Relaxed point defects in Sc2NiAl8 (P4/mmm)

Each is one defect in a periodic cell, named by the atoms that it adds and removes. Nearby atoms may have rearranged, and its site needn't be the most stable one. Unless it was free, the lattice is the bulk crystal's, which may come from another functional.

One interstitial H atom (Al32HNi4Sc8), relaxed in r2SCAN with the lattice free:
45
Lattice="8.2238 0 0 -4.1119 -4.1119 10.7151 -16.4476 -16.4476 21.4302" pbc="T T T"
Al -2.053 -2.069 3.261
Al 2.059 -2.069 3.262
Al -0.004 -2.069 5.328
Al 4.122 -2.069 5.328
Sc -4.103 -4.119 7.362
Sc -0.003 -4.119 7.362
Al -4.125 -6.181 9.367
Al 0.019 -6.181 9.367
Al -2.053 -4.146 9.364
Al 2.059 -4.141 9.367
Ni -4.117 -4.133 10.684
Ni 0.011 -4.133 10.684
Al -2.053 -8.335 11.996
Al -6.165 -8.235 12.011
Al -4.111 -6.181 12.011
Al 0.005 -6.181 12.011
Al -10.277 -10.293 14.033
Al -6.165 -10.293 13.977
Sc -8.229 -8.246 14.019
Sc -4.1 -8.246 14.019
Al -6.165 -8.23 16.043
Al -8.214 -10.293 16.056
Al -4.115 -10.293 16.056
Al -2.053 -8.23 16.056
Sc -12.338 -12.355 18.077
Sc -8.215 -12.355 18.077
Al -10.277 -10.293 18.114
Al -6.165 -10.293 18.109
Al -12.312 -14.405 20.079
Al -8.242 -14.405 20.079
Al -10.277 -12.333 20.082
Al -6.165 -12.328 20.079
Ni -12.324 -12.341 21.399
Ni -8.229 -12.341 21.399
H -14.389 -14.405 22.444
Al -10.277 -16.462 22.726
Al -14.389 -16.363 22.711
Al -12.431 -14.405 22.711
Al -8.123 -14.405 22.711
Sc -16.436 -16.452 24.734
Sc -12.341 -16.452 24.734
Al -14.389 -16.467 26.772
Al -10.277 -16.468 26.758
Al -18.501 -18.517 28.827
Al -14.389 -18.517 28.824

One interstitial He atom (Al64HeNi8Sc16), relaxed in r2SCAN with the lattice free:
89
Lattice="-8.2461 -8.2461 0 8.2461 0 -10.6642 16.4922 -16.4922 -21.3285" pbc="T T T"
Al 14.421 -22.677 -28.707
Sc 16.492 -20.615 -28.682
Al 18.554 -18.544 -28.707
Sc 20.611 -16.488 -28.671
Al 14.431 -20.619 -26.661
Al 16.496 -18.554 -26.661
Al 18.554 -16.486 -26.654
Al 20.61 -14.431 -26.654
Sc 12.369 -20.615 -24.639
Al 14.431 -18.554 -24.609
Sc 16.492 -16.492 -24.639
Al 18.554 -14.431 -24.576
Al 10.308 -20.537 -22.653
Al 16.414 -14.431 -22.653
Al 12.378 -18.544 -22.649
Al 10.308 -16.495 -22.648
Al 14.421 -16.502 -22.649
Al 12.371 -14.431 -22.648
Al 14.421 -12.36 -22.649
Al 16.483 -10.298 -22.649
Ni 12.365 -16.488 -21.328
Ni 16.48 -12.357 -21.328
Al 8.168 -22.677 -20.004
Al 10.308 -20.537 -20.004
Al 8.237 -18.544 -20.008
Al 12.378 -18.544 -20.008
Al 10.308 -16.495 -20.009
Al 14.421 -16.502 -20.008
Al 12.371 -14.431 -20.009
Al 14.421 -12.36 -20.008
Al 6.185 -18.554 -18.048
Sc 8.25 -16.488 -18.007
Al 6.194 -14.431 -18.043
Al 10.308 -14.431 -18.048
Sc 8.25 -12.373 -18.007
Sc 12.365 -12.373 -18.007
Al 10.308 -10.317 -18.043
Sc 12.369 -8.246 -18.018
Al 6.185 -16.488 -15.996
Al 8.252 -14.431 -15.989
Al 6.185 -12.373 -15.996
Al 10.308 -12.375 -15.989
Al 8.25 -10.308 -15.996
Al 12.365 -10.308 -15.996
Al 10.308 -8.24 -16.003
Al 12.363 -6.185 -16.003
Sc 4.119 -16.488 -13.986
Sc 4.119 -12.373 -13.986
Sc 8.246 -12.369 -13.975
Sc 8.25 -8.242 -13.986
Al 6.175 -14.431 -13.95
Al 6.185 -10.308 -13.945
Al 10.308 -10.298 -13.95
Al 10.308 -6.185 -13.944
Al 2.062 -12.367 -11.984
Al 4.132 -10.317 -11.984
Al 2.062 -8.324 -11.989
Al 6.194 -8.255 -11.984
Al 4.201 -6.185 -11.989
Al 8.244 -6.185 -11.984
Al 6.194 -4.114 -11.984
Al 8.237 -2.071 -11.984
Ni 0.004 -16.488 -10.664
Ni 0.004 -12.373 -10.664
Ni 4.119 -12.373 -10.664
Ni 4.135 -8.258 -10.664
Al -0.002 -14.431 -9.345
Al 2.062 -12.367 -9.345
Al -0.009 -10.317 -9.344
Al 4.132 -10.317 -9.344
Al 2.062 -8.324 -9.34
Al 6.194 -8.255 -9.344
Al 4.201 -6.185 -9.34
Al 6.194 -4.114 -9.344
Al -2.062 -10.308 -7.384
Sc 0 -8.246 -7.353
Al 2.062 -6.185 -7.417
Sc 4.123 -4.123 -7.353
Al -2.062 -8.242 -5.332
Al 0.006 -6.185 -5.339
Al 2.062 -4.129 -5.339
Al 4.119 -2.062 -5.332
Sc -4.123 -8.246 -3.311
Al -2.052 -6.185 -3.286
Sc 0.004 -4.127 -3.321
Al 2.062 -2.071 -3.286
He -6.185 -6.185 0
Ni -4.111 -4.111 0
Ni -0.012 -0.012 0

One interstitial Mg atom (Al64MgNi8Sc16), relaxed in r2SCAN with the lattice free:
89
Lattice="-8.2625 -8.2625 0 8.2625 0 -10.6797 16.525 -16.525 -21.3595" pbc="T T T"
Al 14.43 -22.724 -28.712
Sc 16.519 -20.65 -28.711
Al 18.593 -18.561 -28.712
Sc 20.651 -16.519 -28.706
Al 14.461 -20.656 -26.698
Al 16.525 -18.592 -26.698
Al 18.593 -16.512 -26.682
Al 20.643 -14.461 -26.682
Sc 12.403 -20.65 -24.684
Sc 16.519 -16.534 -24.684
Al 14.461 -18.592 -24.646
Al 18.593 -14.461 -24.556
Al 10.33 -20.438 -22.726
Al 12.414 -18.581 -22.681
Al 10.33 -16.537 -22.678
Al 14.45 -16.545 -22.681
Al 12.406 -14.461 -22.678
Al 16.307 -14.461 -22.726
Ni 8.288 -20.682 -21.358
Ni 8.263 -16.528 -21.358
Ni 12.397 -16.528 -21.358
Ni 12.397 -12.394 -21.358
Al 8.045 -22.724 -19.99
Al 10.33 -20.438 -19.99
Al 8.246 -18.581 -20.034
Al 12.414 -18.581 -20.034
Al 10.33 -16.537 -20.038
Al 14.45 -16.545 -20.034
Al 12.406 -14.461 -20.038
Al 14.45 -12.377 -20.034
Al 12.414 -10.341 -20.034
Al 14.472 -8.283 -20.034
Al 6.199 -18.592 -18.069
Al 10.33 -14.461 -18.077
Sc 8.272 -16.519 -18.026
Al 6.23 -14.461 -18.032
Sc 8.272 -12.403 -18.026
Sc 12.388 -12.403 -18.026
Al 10.33 -10.361 -18.032
Sc 12.403 -8.272 -18.032
Al 4.135 -18.592 -16.018
Al 6.199 -16.528 -16.018
Al 8.28 -14.461 -16.003
Al 6.199 -12.394 -16.018
Al 10.33 -12.411 -16.003
Al 8.263 -10.33 -16.018
Al 10.33 -8.249 -16.033
Al 12.381 -6.199 -16.033
Sc 4.126 -16.519 -14.01
Al 6.168 -14.461 -14.004
Sc 4.126 -12.403 -14.01
Sc 8.257 -12.388 -14.004
Al 6.199 -10.33 -13.966
Al 10.33 -10.299 -14.004
Sc 8.272 -8.257 -14.01
Al 10.33 -6.199 -13.958
Al 2.068 -12.386 -11.998
Al 6.188 -12.377 -12.001
Al 4.152 -10.341 -12.001
Al 8.246 -10.319 -12.001
Al 2.068 -8.484 -12.046
Al 6.21 -8.283 -12.001
Al 4.353 -6.199 -12.046
Al 8.255 -6.199 -11.998
Al 6.21 -4.114 -12.001
Al 8.246 -2.078 -12.001
Ni 0.001 -12.394 -10.678
Ni 0.026 -8.241 -10.678
Ni 4.11 -8.241 -10.678
Mg 2.068 -6.199 -10.678
Ni 4.11 -4.157 -10.678
Al -0.008 -14.461 -9.358
Al 2.068 -12.386 -9.358
Al -0.017 -10.341 -9.355
Al 6.21 -4.114 -9.355
Al 2.068 -8.484 -9.31
Al 4.353 -6.199 -9.31
Al 2.068 -6.199 -7.48
Al -2.064 -10.33 -7.39
Sc -0.006 -8.272 -7.352
Sc 4.141 -4.125 -7.352
Al 0.017 -6.199 -5.353
Al 2.068 -4.148 -5.353
Al -4.128 -10.33 -5.338
Al -2.064 -8.266 -5.338
Sc -4.122 -8.272 -3.324
Al -2.032 -6.199 -3.324
Sc 0.01 -4.141 -3.33
Al 2.068 -2.099 -3.324

One interstitial B atom (Al64BNi8Sc16), relaxed in r2SCAN with the lattice free:
89
Lattice="-8.2367 -8.2367 0 8.2367 0 -10.7425 16.4735 -16.4734 -21.4851" pbc="T T T"
Sc 16.475 -20.6 -29.078
Al 14.399 -22.676 -28.979
Al 18.552 -18.524 -28.979
Sc 20.594 -16.482 -28.895
Al 12.388 -22.665 -26.861
Al 14.391 -20.6 -26.861
Al 16.475 -18.516 -26.861
Al 18.54 -16.513 -26.861
Sc 12.363 -20.6 -24.818
Sc 16.475 -16.488 -24.818
Al 18.537 -14.425 -24.795
Al 14.399 -18.524 -24.744
Al 10.295 -20.6 -22.83
Al 12.345 -18.536 -22.811
Al 10.303 -16.494 -22.811
Al 14.411 -16.47 -22.811
Al 12.369 -14.427 -22.811
Al 16.475 -14.419 -22.83
Al 14.419 -12.363 -22.83
Al 16.475 -10.307 -22.83
Ni 8.239 -20.6 -21.484
Ni 12.357 -16.482 -21.49
Ni 12.357 -12.363 -21.49
Ni 16.475 -8.245 -21.49
Al 8.239 -22.691 -20.202
Al 10.329 -20.6 -20.202
Al 8.239 -18.51 -20.202
Al 12.369 -18.536 -20.169
Al 10.303 -16.47 -20.169
Al 14.411 -16.494 -20.169
Al 12.345 -14.427 -20.169
Al 14.385 -12.363 -20.202
Al 6.163 -18.524 -18.236
Sc 8.239 -16.488 -18.162
Al 6.177 -14.425 -18.185
Al 10.301 -14.425 -18.185
Sc 12.363 -12.363 -18.162
Al 10.301 -10.301 -18.185
Sc 12.357 -8.245 -18.153
Sc 8.239 -12.363 -18.136
Al 4.151 -18.536 -16.119
Al 6.174 -16.513 -16.119
Al 8.239 -14.445 -16.119
Al 6.157 -12.363 -16.119
Al 10.32 -12.363 -16.119
Al 8.239 -10.282 -16.119
Al 10.303 -8.214 -16.119
Al 12.326 -6.191 -16.119
Sc 4.12 -16.482 -14.085
Al 6.177 -14.425 -14.053
Sc 4.114 -12.363 -14.075
Sc 8.239 -12.363 -14.102
Al 6.177 -10.301 -14.053
Al 10.301 -10.301 -14.053
Sc 8.239 -8.239 -14.075
Al 10.315 -6.203 -14.001
Al 4.133 -10.299 -12.068
Al 6.175 -8.257 -12.068
Al 2.066 -8.233 -12.068
Al 4.108 -6.191 -12.068
Al 2.092 -12.363 -12.036
Al 8.239 -6.217 -12.036
Al 6.148 -4.127 -12.036
Al 8.239 -2.036 -12.036
Ni 8.239 -4.127 -10.754
Ni 4.12 -8.245 -10.748
Ni 4.12 -4.127 -10.748
Ni 8.239 -0.008 -10.748
Al 0.002 -14.419 -9.408
Al 2.058 -12.363 -9.408
Al 0.002 -10.307 -9.408
Al 4.108 -10.299 -9.427
Al 2.066 -8.257 -9.427
Al 6.175 -8.233 -9.427
Al 4.133 -6.191 -9.427
Al 6.183 -4.127 -9.408
Al 2.078 -6.203 -7.494
Al -2.06 -10.301 -7.442
Sc 0.002 -8.239 -7.42
Sc 4.114 -4.127 -7.42
Al -2.063 -8.214 -5.376
Al 0.002 -6.211 -5.376
B 0.002 -4.127 -5.376
Al 2.086 -4.127 -5.376
Al 4.089 -2.062 -5.376
Sc -4.116 -8.245 -3.342
Al -2.074 -6.203 -3.259
Al 2.078 -2.051 -3.259
Sc 0.002 -4.127 -3.16

One interstitial Zn atom (Al64Ni8Sc16Zn), relaxed in r2SCAN with the lattice free:
89
Lattice="-8.2427 -8.2427 0 8.2427 0 -10.7043 16.4854 -16.4854 -21.4085" pbc="T T T"
Al 20.618 -18.542 -30.776
Al 22.67 -16.49 -30.776
Al 14.412 -22.666 -28.779
Sc 16.481 -20.596 -28.757
Al 18.551 -18.526 -28.779
Sc 20.611 -16.483 -28.77
Al 12.362 -22.666 -26.748
Al 14.43 -20.597 -26.749
Al 16.483 -18.544 -26.749
Al 18.551 -16.476 -26.748
Sc 12.379 -20.596 -24.741
Al 14.43 -18.544 -24.691
Sc 16.481 -16.493 -24.741
Al 18.551 -14.423 -24.627
Al 10.309 -20.499 -22.768
Al 16.384 -14.423 -22.768
Al 12.375 -18.542 -22.722
Al 10.309 -16.486 -22.718
Al 14.427 -16.49 -22.722
Al 12.372 -14.423 -22.718
Al 14.427 -12.356 -22.722
Al 16.485 -10.299 -22.722
Ni 8.253 -20.61 -21.397
Ni 8.245 -16.487 -21.397
Ni 12.372 -16.487 -21.397
Ni 12.372 -12.36 -21.397
Al 8.242 -18.542 -20.072
Al 10.309 -16.486 -20.076
Al 12.372 -14.423 -20.076
Al 14.427 -12.356 -20.072
Al 12.375 -10.305 -20.072
Al 14.433 -8.247 -20.072
Al 8.142 -22.666 -20.026
Al 10.309 -20.499 -20.026
Al 6.187 -18.544 -18.103
Sc 8.249 -16.483 -18.065
Al 6.206 -14.423 -18.075
Al 10.309 -14.423 -18.113
Sc 8.249 -12.363 -18.065
Sc 12.368 -12.363 -18.065
Al 10.309 -10.32 -18.075
Sc 12.379 -8.251 -18.053
Al 4.135 -18.544 -16.045
Al 6.187 -16.492 -16.045
Al 4.119 -14.423 -16.045
Al 8.256 -14.423 -16.044
Al 6.187 -12.355 -16.045
Al 10.309 -12.37 -16.044
Al 8.24 -10.302 -16.045
Al 10.309 -8.233 -16.045
Sc 4.126 -16.483 -14.024
Al 6.169 -14.423 -14.014
Sc 4.126 -12.363 -14.024
Sc 8.239 -12.353 -14.036
Al 6.187 -10.302 -13.987
Al 10.309 -10.283 -14.014
Sc 8.249 -8.24 -14.024
Al 10.309 -6.18 -13.977
Al 2.066 -8.347 -12.063
Al 4.233 -6.18 -12.063
Al 2.066 -12.36 -12.014
Al 4.133 -10.305 -12.018
Al 6.19 -8.247 -12.018
Al 8.245 -6.18 -12.014
Al 6.19 -4.114 -12.018
Al 8.242 -2.062 -12.018
Ni 0.002 -12.36 -10.693
Ni 0.011 -8.236 -10.693
Ni 4.121 -8.236 -10.693
Zn 2.066 -6.18 -10.693
Ni 4.121 -4.125 -10.693
Al 0.003 -14.423 -9.371
Al 2.066 -12.36 -9.371
Al -0.001 -10.305 -9.367
Al 6.19 -4.114 -9.367
Al 2.066 -8.347 -9.322
Al 4.233 -6.18 -9.322
Al 2.066 -6.18 -7.463
Al -2.055 -10.302 -7.398
Sc -0.004 -8.251 -7.349
Sc 4.136 -4.11 -7.349
Al -4.108 -10.302 -5.34
Al -2.055 -8.249 -5.34
Al 0.013 -6.18 -5.341
Al 2.066 -4.127 -5.341
Sc -4.107 -8.251 -3.332
Al -2.037 -6.18 -3.31
Sc 0.006 -4.121 -3.32
Al 2.066 -2.077 -3.31

One interstitial N atom (Al64NNi8Sc16), relaxed in r2SCAN with the lattice free:
89
Lattice="-8.2176 -8.2513 0 8.2176 0 -10.689 16.4352 -16.5026 -21.3781" pbc="T T T"
Al 14.379 -22.689 -28.782
Al 18.486 -18.559 -28.785
Sc 20.539 -16.497 -28.753
Sc 16.428 -20.627 -28.749
Al 14.38 -20.635 -26.725
Al 16.431 -18.564 -26.721
Al 18.481 -16.493 -26.725
Al 20.539 -14.438 -26.728
Sc 12.322 -20.642 -24.7
Al 14.39 -18.595 -24.659
Sc 16.409 -16.49 -24.704
Al 18.471 -14.438 -24.666
Al 10.263 -20.635 -22.696
Al 12.322 -18.596 -22.684
Al 10.263 -16.51 -22.692
Al 14.381 -16.51 -22.692
Al 12.322 -14.438 -22.709
Al 16.411 -14.438 -22.689
Al 14.381 -12.366 -22.692
Al 16.431 -10.313 -22.703
Ni 12.322 -16.491 -21.403
Ni 16.428 -16.499 -21.378
Ni 16.428 -12.377 -21.378
Al 8.216 -22.689 -20.058
Al 10.265 -20.63 -20.055
Al 8.213 -18.564 -20.064
Al 12.322 -18.56 -20.058
Al 10.268 -16.499 -20.062
Al 14.376 -16.499 -20.062
Al 12.322 -14.438 -20.057
Al 14.376 -12.378 -20.062
Al 6.157 -18.568 -18.096
Sc 8.215 -16.501 -18.06
Al 6.175 -14.438 -18.087
Al 10.265 -14.438 -18.093
Sc 8.215 -12.376 -18.06
Sc 12.322 -12.38 -18.064
Al 10.269 -10.317 -18.096
Sc 12.322 -8.247 -18.038
Al 6.172 -16.526 -16.049
Al 4.104 -14.438 -16.019
Al 8.192 -14.438 -16.049
Al 6.172 -12.351 -16.049
Al 10.263 -12.383 -16.036
Al 12.322 -10.353 -16.05
Al 8.213 -10.313 -16.032
Al 10.254 -8.274 -16.049
Sc 4.104 -16.605 -14.022
N 4.104 -14.438 -14.035
Al 6.133 -14.438 -13.971
Sc 8.192 -12.387 -14.015
Sc 4.104 -12.271 -14.022
Al 6.172 -10.281 -13.97
Al 10.254 -10.344 -13.97
Sc 8.234 -8.238 -14.015
Al 10.293 -6.187 -13.971
Al 2.045 -12.366 -12.003
Al 4.104 -10.28 -11.995
Al 2.045 -8.241 -12.007
Al 6.163 -8.241 -12.007
Al 4.104 -6.187 -11.993
Al 8.232 -6.187 -12
Al 6.163 -4.133 -12.007
Al 8.213 -2.061 -12.014
Ni 4.104 -12.385 -10.714
Ni 4.104 -8.241 -10.671
Ni 8.215 -8.248 -10.689
Ni 4.104 -4.132 -10.671
Ni 8.215 -4.126 -10.689
Al -0.007 -14.438 -9.369
Al 2.05 -12.378 -9.373
Al -0.005 -10.313 -9.375
Al 4.104 -10.316 -9.369
Al 2.048 -8.246 -9.366
Al 6.16 -8.246 -9.366
Al 6.16 -4.127 -9.366
Al 4.104 -6.187 -9.347
Al -2.06 -10.308 -7.407
Sc -0.007 -8.25 -7.371
Al 2.033 -6.187 -7.398
Sc 4.104 -4.126 -7.349
Al 0.016 -6.187 -5.36
Al 2.036 -4.099 -5.36
Al 4.104 -2.021 -5.36
Al -2.055 -8.242 -5.347
Sc -4.113 -8.234 -3.322
Al -2.045 -6.187 -3.288
Sc 0.017 -4.135 -3.326
Al 2.036 -2.03 -3.281

One interstitial C atom (Al64CNi8Sc16), relaxed in r2SCAN with the lattice free:
89
Lattice="-8.2286 -8.2286 0 8.2286 0 -10.7266 16.4572 -16.4572 -21.4532" pbc="T T T"
Sc 16.459 -20.58 -28.989
Al 14.385 -22.654 -28.924
Al 18.533 -18.506 -28.924
Sc 20.573 -16.465 -28.852
Al 12.369 -22.647 -26.821
Al 14.421 -20.58 -26.821
Al 16.459 -18.541 -26.821
Al 18.526 -16.49 -26.821
Sc 12.365 -20.58 -24.792
Sc 16.459 -16.485 -24.792
Al 18.52 -14.412 -24.759
Al 14.385 -18.506 -24.719
Al 10.287 -20.58 -22.8
Al 12.335 -18.522 -22.779
Al 10.288 -16.475 -22.779
Al 14.401 -16.456 -22.779
Al 12.355 -14.409 -22.779
Al 16.459 -14.408 -22.8
Al 14.403 -12.351 -22.8
Al 16.459 -10.295 -22.8
Ni 12.345 -16.465 -21.458
Ni 12.345 -12.351 -21.458
Ni 16.459 -12.351 -21.46
Ni 16.459 -8.237 -21.458
Al 8.231 -22.661 -20.171
Al 10.312 -20.58 -20.171
Al 8.231 -18.499 -20.171
Al 14.378 -12.351 -20.171
Al 12.355 -18.522 -20.137
Al 10.288 -16.456 -20.137
Al 14.401 -16.475 -20.137
Al 8.231 -14.408 -20.116
Al 12.335 -14.409 -20.137
Al 10.287 -12.351 -20.116
Al 6.156 -18.506 -18.197
Al 6.169 -14.412 -18.157
Al 10.292 -14.412 -18.157
Al 10.292 -10.29 -18.157
Sc 8.231 -16.485 -18.125
Sc 8.231 -12.351 -18.102
Sc 12.365 -12.351 -18.125
Sc 12.345 -8.237 -18.125
Al 4.141 -18.513 -16.095
Al 6.163 -16.49 -16.095
Al 8.231 -14.438 -16.095
Al 6.144 -12.351 -16.095
Al 10.318 -12.351 -16.095
Al 8.231 -10.264 -16.095
Al 10.298 -8.212 -16.095
Al 12.32 -6.19 -16.095
Sc 4.116 -16.466 -14.064
Sc 4.096 -12.351 -14.065
Sc 8.231 -12.351 -14.088
Sc 8.231 -8.217 -14.065
Al 6.169 -14.412 -14.033
Al 6.169 -10.29 -14.033
Al 10.292 -10.29 -14.033
Al 10.305 -6.197 -13.993
Al 4.126 -10.293 -12.053
Al 2.06 -8.227 -12.053
Al 6.173 -8.247 -12.053
Al 4.107 -6.18 -12.053
Al 2.083 -12.351 -12.018
Al 8.231 -6.204 -12.018
Al 6.149 -4.123 -12.018
Al 8.231 -2.041 -12.018
Ni 4.116 -8.237 -10.732
Ni 4.116 -4.123 -10.732
Ni 8.231 -4.123 -10.729
Ni 8.231 -0.008 -10.732
Al 0.002 -10.295 -9.389
Al 4.107 -10.293 -9.411
Al 2.06 -8.247 -9.411
Al 6.173 -8.227 -9.411
Al 4.126 -6.18 -9.411
Al 6.174 -4.123 -9.389
Al 2.076 -6.197 -7.47
Al -2.059 -10.29 -7.431
Sc 0.002 -8.217 -7.398
Sc 4.096 -4.123 -7.398
Al -2.065 -8.212 -5.368
Al 0.002 -6.161 -5.368
C 0.002 -4.123 -5.368
Al 2.041 -4.123 -5.368
Al 4.092 -2.055 -5.368
Sc -4.112 -8.237 -3.338
Al -2.072 -6.197 -3.266
Al 2.076 -2.048 -3.266
Sc 0.002 -4.123 -3.201

One interstitial O atom (Al64Ni8OSc16), relaxed in r2SCAN with the lattice free:
89
Lattice="-8.241 -8.241 0 0.0135 8.2275 -10.6959 16.5138 16.4503 -21.4159" pbc="T T T"
Al 10.345 18.499 -28.826
Al 8.283 14.372 -26.776
Al 10.345 16.41 -26.786
Al 12.434 18.499 -26.786
Al 14.472 20.561 -26.776
Sc 4.232 12.34 -24.765
Sc 8.284 12.319 -24.751
Sc 8.263 16.371 -24.765
Al 10.403 18.441 -24.849
Al 6.226 14.377 -24.722
Al 10.346 14.358 -24.714
Sc 12.402 16.442 -24.744
Al 14.486 18.498 -24.714
Al 4.216 10.26 -22.754
Al 10.343 16.386 -22.754
Al 8.287 10.264 -22.743
Al 6.227 12.323 -22.735
Al 10.339 12.316 -22.743
Al 8.28 14.376 -22.735
Al 12.398 14.378 -22.746
Al 14.466 16.446 -22.746
Ni 8.278 8.22 -21.419
Ni 8.271 12.332 -21.414
Ni 12.383 12.325 -21.419
Ni 12.398 16.446 -21.431
Al 2.089 8.227 -20.11
Al 6.205 8.225 -20.103
Al 4.135 10.272 -20.11
Al 8.269 10.28 -20.097
Al 6.204 12.332 -20.098
Al 10.323 12.334 -20.097
Al 8.271 14.399 -20.098
Al 12.377 14.398 -20.103
Al -2.033 6.154 -18.138
Al 2.084 6.162 -18.134
Al 6.196 6.165 -18.112
Sc 0.028 8.214 -18.089
Sc 4.136 8.226 -18.095
Sc 8.266 8.226 -18.094
Al 6.2 10.277 -18.134
Sc 4.147 12.334 -18.089
Sc 8.267 12.336 -18.084
Sc 12.377 12.336 -18.094
Al 0.021 6.167 -16.073
Al 4.152 6.164 -16.076
Al 2.084 8.217 -16.067
Al 6.198 8.21 -16.076
Al 4.145 10.277 -16.067
Al 8.279 10.26 -16.054
Al 6.195 12.341 -16.073
Al 10.343 12.324 -16.054
Sc -0.007 4.127 -14.062
Sc -4.089 4.092 -14.034
Al 2.094 6.146 -13.995
Sc 0.029 8.21 -14.034
Sc 4.148 8.214 -14.044
Al 2.087 10.275 -13.995
Al 6.216 10.268 -13.995
O 1.269 2.852 -12.826
Al -4.092 2.037 -12.03
Al -0.122 2.065 -11.952
Al -2.042 4.112 -11.998
Al 2.056 4.243 -11.952
Al 0.008 6.163 -11.998
Al 4.173 6.166 -12.049
Al 2.083 8.212 -12.03
Al 6.196 8.189 -12.049
Ni 4.12 4.094 -10.733
Ni 4.141 8.221 -10.713
Ni 8.268 8.241 -10.733
Ni -0.059 4.18 -10.565
Al -6.167 -0.006 -9.387
Al -2.039 -0.001 -9.407
Al -4.114 2.046 -9.387
Al 0.018 2.065 -9.359
Al 2.056 4.103 -9.359
Al 4.122 6.159 -9.407
Al -2.088 4.13 -9.341
Al -0.009 6.209 -9.341
Al -6.169 -2.066 -7.416
Sc -4.103 -0.017 -7.4
Al -2.054 2.049 -7.416
Al 2.07 2.051 -7.41
Sc 0.002 4.118 -7.363
Al -4.118 -2.071 -5.364
Al -2.05 -0.002 -5.364
Al 0.01 2.048 -5.357
Al 2.073 4.111 -5.357
Al -2.057 -2.063 -3.301

One interstitial F atom (Al64FNi8Sc16), relaxed in r2SCAN with the lattice free:
89
Lattice="-8.2415 -8.2396 0.0049 8.2351 0 10.687 -16.4703 16.4791 -21.374" pbc="T T T"
Al -18.56 12.361 -20.054
Al -16.498 14.422 -20.056
Sc -20.605 8.224 -18.058
Al -18.553 10.284 -18.089
Sc -16.483 12.344 -18.062
Al -14.423 14.411 -18.095
Al -18.545 8.226 -16.034
Al -16.48 10.284 -16.036
Al -14.422 12.343 -16.037
Al -12.365 14.403 -16.038
Al -18.544 6.164 -13.975
Sc -16.481 8.222 -14.015
Al -14.423 10.284 -13.981
Sc -12.362 12.343 -14.016
Al -16.489 6.168 -12.008
Al -12.359 6.168 -12.014
Al -14.425 8.224 -12.014
Al -10.307 8.217 -12.012
Al -12.362 10.284 -12.014
Al -10.307 12.352 -12.012
Ni -16.48 8.232 -10.695
Ni -12.374 8.23 -10.697
Ni -8.288 8.182 -10.674
Ni -12.374 12.339 -10.697
Ni -8.288 12.387 -10.674
Al -14.431 4.166 -9.364
Al -12.359 6.175 -9.37
Al -14.428 8.225 -9.373
Al -10.325 8.208 -9.367
Al -12.369 10.284 -9.374
Al -8.322 10.284 -9.358
Sc -12.372 -0.011 -7.374
Al -10.304 2.045 -7.41
Sc -12.372 4.101 -7.374
Sc -8.248 4.103 -7.374
Al -10.31 6.162 -7.399
Al -6.188 6.158 -7.408
Sc -8.248 8.225 -7.375
Al -6.192 10.284 -7.426
Al -8.253 2.045 -5.36
Al -6.188 4.109 -5.361
Al -4.13 6.166 -5.351
Al -4.129 10.284 -5.351
Al -10.309 -0.011 -5.348
Al -10.309 4.101 -5.348
Al -8.246 6.163 -5.348
Al -6.187 8.225 -5.35
Al -6.184 2.045 -3.393
Al -10.309 -2.074 -3.288
Sc -8.24 -0.006 -3.321
Al -10.308 2.045 -3.286
Sc -8.24 4.096 -3.321
Sc -4.136 4.097 -3.326
Al -6.188 6.165 -3.289
Sc -4.127 8.225 -3.329
Al -8.252 -6.195 -1.328
Al -6.19 -4.135 -1.327
Al -8.254 -2.078 -1.321
Al -6.185 0.023 -1.313
Al -8.208 2.045 -1.302
Al -4.096 2.045 -1.33
Al -6.185 4.067 -1.313
Al -2.061 4.117 -1.329
F -6.299 2.045 -0.604
Ni -8.245 -4.142 -0.008
Ni -4.102 -0.04 0.003
Ni -4.102 4.13 0.003
Al -6.193 -4.135 1.314
Al -4.123 -2.085 1.317
Al -6.196 -0.076 1.323
Al -2.06 -0.021 1.316
Al -4.092 2.045 1.313
Al -0.01 2.045 1.309
Al -2.06 4.111 1.316
Al -0.028 6.147 1.318
Sc -4.135 -4.134 3.316
Al -2.075 -2.072 3.288
Sc -0.013 -0.013 3.313
Al 2.048 2.045 3.274
Al -4.131 -6.195 5.329
Al -2.074 -4.136 5.34
Al -0.011 -2.073 5.339
Al 2.047 -0.02 5.326
Al -2.066 -6.195 7.396
Sc -0.011 -4.133 7.359
Al 2.048 -2.075 7.398
Sc 4.099 -0.007 7.361
Al 4.111 -2.078 9.36
Al 6.174 -0.028 9.358
